Relaxed structures from a DFT study of an adlayer of N(CH3)3 on Rh(111)

They can include metastable forms and reference structures, such as a clean host or a free molecule. Learned potentials proposed many of the starting structures, and made any amorphous part.

A slab (C12H36N4Rh64), relaxed in rev-vdW-DF2 with the first 32 atoms held:
116
Lattice="10.7803 0 0 -5.3901 9.336 0 0 0 25" pbc="T T F"
Rh 0 1.556 6
Rh 2.695 1.556 6
Rh 5.39 1.556 6
Rh 8.085 1.556 6
Rh -1.347 3.89 6
Rh 1.347 3.89 6
Rh 4.043 3.89 6
Rh 6.738 3.89 6
Rh -2.695 6.224 6
Rh 0 6.224 6
Rh 2.695 6.224 6
Rh 5.39 6.224 6
Rh -4.043 8.558 6
Rh -1.348 8.558 6
Rh 1.348 8.558 6
Rh 4.043 8.558 6
Rh 1.347 0.778 8.2
Rh 4.043 0.778 8.2
Rh 6.738 0.778 8.2
Rh 9.433 0.778 8.2
Rh 0 3.112 8.2
Rh 2.695 3.112 8.2
Rh 5.39 3.112 8.2
Rh 8.085 3.112 8.2
Rh -1.347 5.446 8.2
Rh 1.347 5.446 8.2
Rh 4.043 5.446 8.2
Rh 6.738 5.446 8.2
Rh -2.695 7.78 8.2
Rh 0 7.78 8.2
Rh 2.695 7.78 8.2
Rh 5.39 7.78 8.2
Rh 2.69 0.004 10.345
Rh 8.08 0.004 10.345
Rh -0.005 4.672 10.345
Rh 5.385 4.672 10.345
Rh -0.006 0.013 10.378
Rh 5.385 0.013 10.378
Rh -1.347 2.335 10.379
Rh 1.335 2.331 10.375
Rh 4.043 2.335 10.379
Rh 6.725 2.331 10.375
Rh -2.701 4.681 10.378
Rh 2.689 4.681 10.378
Rh -4.042 7.003 10.379
Rh -1.36 6.999 10.375
Rh 1.348 7.003 10.379
Rh 4.03 6.999 10.375
Rh 2.683 1.553 12.507
Rh 8.073 1.552 12.506
Rh -1.357 3.899 12.509
Rh 1.334 3.903 12.499
Rh 4.032 3.898 12.509
Rh 6.724 3.903 12.499
Rh -0.012 6.22 12.506
Rh 5.378 6.221 12.507
Rh -4.053 8.566 12.509
Rh -1.361 8.57 12.499
Rh 1.338 8.566 12.509
Rh 4.029 8.57 12.499
Rh -0.012 1.558 12.693
Rh 5.377 1.557 12.692
Rh -2.708 6.225 12.692
Rh 2.683 6.226 12.693
H 0.343 3.743 14.892
H 5.721 3.747 14.886
H -2.362 8.415 14.886
H 3.039 8.411 14.893
N 0.008 1.685 15.046
N 5.404 1.687 15.05
H 1.792 2.74 15.01
H 3.602 2.695 15.044
H 8.993 2.705 15.043
H 7.18 2.757 14.991
N -2.681 6.355 15.049
N 2.703 6.353 15.047
H -0.904 7.424 14.991
H 0.908 7.373 15.043
H 4.488 7.407 15.012
H 6.298 7.364 15.043
H 1.585 0.323 15.185
H 6.976 0.318 15.172
H -1.109 4.987 15.174
H 4.28 4.991 15.188
H 3.464 0.952 15.343
H 8.842 0.959 15.316
H 0.757 5.627 15.318
H 6.158 5.621 15.341
C 0.78 2.873 15.4
C 6.171 2.881 15.391
C -1.913 7.549 15.391
C 3.476 7.54 15.401
C 4.049 1.846 15.57
C 9.431 1.847 15.56
H 2.674 4.33 15.555
H 8.071 4.339 15.588
C 1.346 6.515 15.56
C 6.744 6.515 15.569
H -0.014 9.007 15.59
H 5.369 8.998 15.554
C 0.63 0.524 15.681
C 6.035 0.532 15.688
C -2.051 5.2 15.688
C 3.325 5.192 15.683
H 0.796 3.025 16.503
H 6.197 3.037 16.493
H -1.888 7.705 16.494
H 3.491 7.692 16.504
H 4.059 2.025 16.668
H 9.436 2.011 16.66
H 1.351 6.68 16.661
H 6.754 6.693 16.667
H 0.788 0.707 16.766
H 6.218 0.729 16.766
H -1.869 5.397 16.767
H 3.482 5.374 16.768

A slab (C12H36N4Rh64), relaxed in rev-vdW-DF2 with the first 32 atoms held:
116
Lattice="10.7803 0 0 -5.3901 9.336 0 0 0 25" pbc="T T F"
Rh 0 1.556 6
Rh 2.695 1.556 6
Rh 5.39 1.556 6
Rh 8.085 1.556 6
Rh -1.347 3.89 6
Rh 1.347 3.89 6
Rh 4.043 3.89 6
Rh 6.738 3.89 6
Rh -2.695 6.224 6
Rh 0 6.224 6
Rh 2.695 6.224 6
Rh 5.39 6.224 6
Rh -4.043 8.558 6
Rh -1.348 8.558 6
Rh 1.348 8.558 6
Rh 4.043 8.558 6
Rh 1.347 0.778 8.2
Rh 4.043 0.778 8.2
Rh 6.738 0.778 8.2
Rh 9.433 0.778 8.2
Rh 0 3.112 8.2
Rh 2.695 3.112 8.2
Rh 5.39 3.112 8.2
Rh 8.085 3.112 8.2
Rh -1.347 5.446 8.2
Rh 1.347 5.446 8.2
Rh 4.043 5.446 8.2
Rh 6.738 5.446 8.2
Rh -2.695 7.78 8.2
Rh 0 7.78 8.2
Rh 2.695 7.78 8.2
Rh 5.39 7.78 8.2
Rh 5.384 0.001 10.347
Rh 2.688 4.67 10.346
Rh 2.691 0.015 10.389
Rh 8.081 0.015 10.385
Rh 10.777 0.003 10.355
Rh 1.347 2.331 10.379
Rh 4.029 2.33 10.376
Rh 6.738 2.333 10.376
Rh 9.418 2.328 10.386
Rh -2.696 4.67 10.352
Rh -0.003 4.674 10.373
Rh 5.387 4.67 10.355
Rh -4.039 7.008 10.359
Rh -1.34 6.998 10.392
Rh 1.332 7 10.382
Rh 4.033 7.01 10.358
Rh -0.012 1.551 12.513
Rh 5.376 1.557 12.497
Rh -1.366 3.891 12.5
Rh 1.351 3.891 12.499
Rh 4.039 3.913 12.507
Rh 6.719 3.914 12.513
Rh -2.713 6.231 12.53
Rh 2.709 6.232 12.512
Rh 5.386 6.236 12.535
Rh -4.06 8.557 12.527
Rh -1.349 8.557 12.513
Rh 1.336 8.554 12.503
Rh 4.047 8.555 12.53
Rh 2.693 1.574 12.694
Rh 8.059 1.563 12.703
Rh 0.003 6.214 12.71
H -0.471 3.977 14.789
H 5.985 0.595 14.918
H 6.379 3.084 14.929
H 4.084 0.024 14.955
N 2.755 1.626 14.982
N 7.844 1.553 14.992
H 1.895 4.875 14.957
N 0.108 5.988 15.02
H 2.007 8.846 15.047
H 3.503 3.614 15.094
H 9.576 0.399 15.244
H 0.753 1.136 15.161
H 4.717 2.325 15.158
H 1.097 2.888 15.176
H -1.77 5.126 15.2
H 2.12 6.62 15.16
H -3.011 8.9 15.167
H 8.013 3.616 15.315
C 6.962 0.458 15.399
H -0.983 2.164 15.38
C -0.729 4.851 15.409
H -1.483 7.273 15.421
H 0.13 8.036 15.447
C 3.149 0.296 15.455
C 1.432 1.909 15.532
C 3.719 2.613 15.495
C 7.289 2.823 15.488
C 1.496 5.766 15.459
H 6.677 6.061 15.515
H 4.682 7.404 15.466
C 9.143 1.331 15.633
C -0.438 7.151 15.724
H 6.85 0.439 16.506
H -0.607 4.617 16.489
H 3.283 0.295 16.559
H 1.458 1.895 16.643
H 3.689 2.64 16.605
H 7.064 2.746 16.573
H 1.536 5.633 16.561
C 6.62 6.045 16.618
C 4.642 7.365 16.569
H 9.027 1.265 16.736
H -0.383 6.999 16.823
H 3.591 7.432 16.889
H 7.07 5.113 16.988
N 5.231 6.125 17.042
H -3.555 6.898 17.013
H 5.18 8.259 16.971
C 5.114 6.003 18.484
H 5.538 5.042 18.815
H 4.055 6.035 18.778
H 5.648 6.82 19.027

A slab (C12H36N4Rh64), relaxed in rev-vdW-DF2 with the first 32 atoms held:
116
Lattice="10.7803 0 0 -5.3901 9.336 0 0 0 25" pbc="T T F"
Rh 0 1.556 6
Rh 2.695 1.556 6
Rh 5.39 1.556 6
Rh 8.085 1.556 6
Rh -1.347 3.89 6
Rh 1.347 3.89 6
Rh 4.043 3.89 6
Rh 6.738 3.89 6
Rh -2.695 6.224 6
Rh 0 6.224 6
Rh 2.695 6.224 6
Rh 5.39 6.224 6
Rh -4.043 8.558 6
Rh -1.348 8.558 6
Rh 1.348 8.558 6
Rh 4.043 8.558 6
Rh 1.347 0.778 8.2
Rh 4.043 0.778 8.2
Rh 6.738 0.778 8.2
Rh 9.433 0.778 8.2
Rh 0 3.112 8.2
Rh 2.695 3.112 8.2
Rh 5.39 3.112 8.2
Rh 8.085 3.112 8.2
Rh -1.347 5.446 8.2
Rh 1.347 5.446 8.2
Rh 4.043 5.446 8.2
Rh 6.738 5.446 8.2
Rh -2.695 7.78 8.2
Rh 0 7.78 8.2
Rh 2.695 7.78 8.2
Rh 5.39 7.78 8.2
Rh 2.69 0.004 10.345
Rh 8.079 0.003 10.345
Rh -0.007 4.671 10.345
Rh 5.385 4.672 10.345
Rh 5.387 0.019 10.383
Rh 10.774 0.006 10.369
Rh -1.348 2.334 10.38
Rh 1.329 2.328 10.381
Rh 4.043 2.334 10.38
Rh 6.729 2.336 10.37
Rh -2.699 4.687 10.383
Rh 2.689 4.675 10.368
Rh -4.043 7.002 10.38
Rh -1.357 7.004 10.37
Rh 1.348 7.002 10.38
Rh 4.025 6.996 10.381
Rh 2.681 1.556 12.512
Rh 8.07 1.558 12.503
Rh -1.357 3.902 12.514
Rh 1.327 3.878 12.494
Rh 4.035 3.9 12.503
Rh 6.731 3.915 12.5
Rh -0.015 6.226 12.503
Rh 5.376 6.224 12.512
Rh 4.022 8.546 12.494
Rh -4.05 8.568 12.503
Rh -1.354 8.582 12.5
Rh 1.338 8.57 12.514
Rh -0.017 1.544 12.691
Rh 5.392 1.578 12.699
Rh -2.693 6.245 12.699
Rh 2.678 6.212 12.69
H 8.74 0.359 14.805
H 5.804 3.918 14.79
H 0.654 5.028 14.804
H -2.279 8.585 14.79
H 9.022 2.753 14.93
H 2.065 3.963 14.905
H 0.938 7.423 14.928
H 4.762 8.63 14.906
N -0.229 1.351 15.045
H 3.592 2.827 14.972
N 2.465 6.02 15.045
H 6.288 7.495 14.971
N 5.442 1.875 15.091
H 7.238 2.918 15.088
N -2.643 6.542 15.094
H -0.847 7.584 15.093
C 9.696 0.203 15.326
H 1.559 0.307 15.3
C 1.61 4.871 15.326
H 4.253 4.975 15.3
H 3.535 1.104 15.393
C 6.2 3.084 15.392
H 6.229 5.772 15.394
C -1.884 7.751 15.395
H 7.08 0.64 15.457
H -0.204 3.39 15.493
H -1.006 5.308 15.464
H 2.492 8.058 15.494
C 4.073 2.037 15.565
H 1.652 2.064 15.589
C -0.887 2.546 15.566
H -2.593 4.521 15.634
H 4.346 6.731 15.589
C 6.767 6.705 15.565
C 1.807 7.215 15.566
H 0.103 9.19 15.631
C 1.045 1.17 15.735
C 3.739 5.837 15.735
C 6.058 0.767 15.818
C -2.028 5.434 15.822
H 9.537 0.087 16.423
H 1.451 4.755 16.422
H 6.151 3.326 16.478
H -1.936 7.995 16.48
H 4.051 2.292 16.648
H -1.193 2.406 16.627
H 6.745 6.961 16.648
H 1.5 7.074 16.625
H 0.884 1.005 16.823
H 3.577 5.673 16.823
H 6.072 0.975 16.91
H -2.017 5.644 16.914
